Relaxed structures: Ge/Si0.8125Ge0.0625Sn0.125 on Ge(001)

Each layer is strained to the substrate's lattice, and an alloy is one quasirandom cell.

A superlattice of the two layers (Ge51Si38Sn7), relaxed in r2SCAN:
96
Lattice="7.9903 0 0 0 7.9903 0 0 0 33.5163" pbc="T T T"
Ge 0.034 4.037 0.669
Ge 0.065 7.962 0.713
Ge 3.928 0.093 0.807
Ge 3.956 3.911 0.764
Ge 6.011 0.024 2.102
Ge 6.011 3.977 2.098
Ge 1.973 4.02 2.172
Ge 1.973 7.976 2.229
Ge 6.025 2.001 3.548
Ge 5.986 5.995 3.506
Ge 1.961 2.015 3.58
Ge 1.999 5.984 3.61
Ge 4 2.005 4.943
Ge 7.982 2.005 5.005
Ge 4.016 5.99 4.971
Ge 7.965 5.99 4.966
Ge 4.002 0.008 6.369
Ge 4.004 3.991 6.376
Ge 7.979 4.006 6.395
Ge 7.982 7.983 6.388
Ge 5.988 0 7.796
Ge 2.001 3.999 7.79
Ge 5.988 3.995 7.797
Ge 2.001 7.987 7.789
Ge 1.998 1.997 9.205
Ge 5.993 2 9.197
Ge 2.001 5.992 9.211
Ge 5.989 5.989 9.201
Ge 4.007 2 10.611
Ge 7.979 1.999 10.612
Ge 4.004 5.987 10.616
Ge 7.982 5.987 10.618
Ge 7.969 0.002 12.019
Ge 4.006 3.992 12.031
Ge 7.982 3.988 12.037
Ge 4.018 7.989 12.012
Ge 2.003 0.007 13.372
Ge 2.004 3.983 13.426
Ge 5.989 3.994 13.472
Ge 5.988 7.983 13.471
Ge 2.015 1.965 14.813
Ge 1.997 6.019 14.77
Ge 5.981 1.993 14.888
Ge 5.994 5.988 14.905
Ge 0.038 1.971 16.238
Ge 3.926 6.006 16.25
Ge 3.962 1.973 16.301
Ge 0.07 6.006 16.253
Si 0.152 3.975 17.548
Si 0.06 0.006 17.633
Si 3.844 4.014 17.593
Si 3.945 7.957 17.674
Sn 6.012 4.084 18.915
Ge 6.019 7.903 18.929
Si 1.981 0.012 19.044
Si 1.976 3.974 19.035
Si 1.882 5.99 20.32
Si 2.003 1.993 20.428
Si 6.128 6.084 20.436
Sn 5.969 1.918 20.53
Si 0.041 6.012 21.808
Sn 3.976 6.005 21.802
Si 0.131 1.989 21.862
Si 3.851 1.985 21.933
Si 0.03 3.984 23.142
Si 0.047 0.018 23.161
Si 3.959 0.087 23.302
Si 3.97 3.908 23.282
Si 6.034 0.015 24.506
Si 1.96 3.975 24.549
Si 6.033 3.978 24.503
Si 1.961 0.016 24.55
Si 1.88 6.003 25.769
Si 6.113 5.99 25.795
Si 1.976 1.979 25.895
Ge 6.014 1.998 25.928
Si 0.042 6.005 27.201
Sn 3.961 6 27.214
Si 0.05 1.985 27.25
Si 3.941 1.977 27.267
Si 0.132 3.992 28.494
Si 0.052 0.007 28.566
Si 3.847 3.885 28.635
Si 3.95 0.093 28.7
Sn 6.029 4.054 29.931
Ge 6.038 7.954 29.92
Si 1.956 0.032 30.016
Si 1.941 3.963 30.014
Si 1.885 5.997 31.279
Si 1.95 1.995 31.423
Si 6.115 6.104 31.394
Sn 6.007 1.917 31.588
Si 0.037 6.023 32.756
Sn 3.97 6.018 32.77
Si 0.151 1.987 32.933
Si 3.822 1.984 32.89
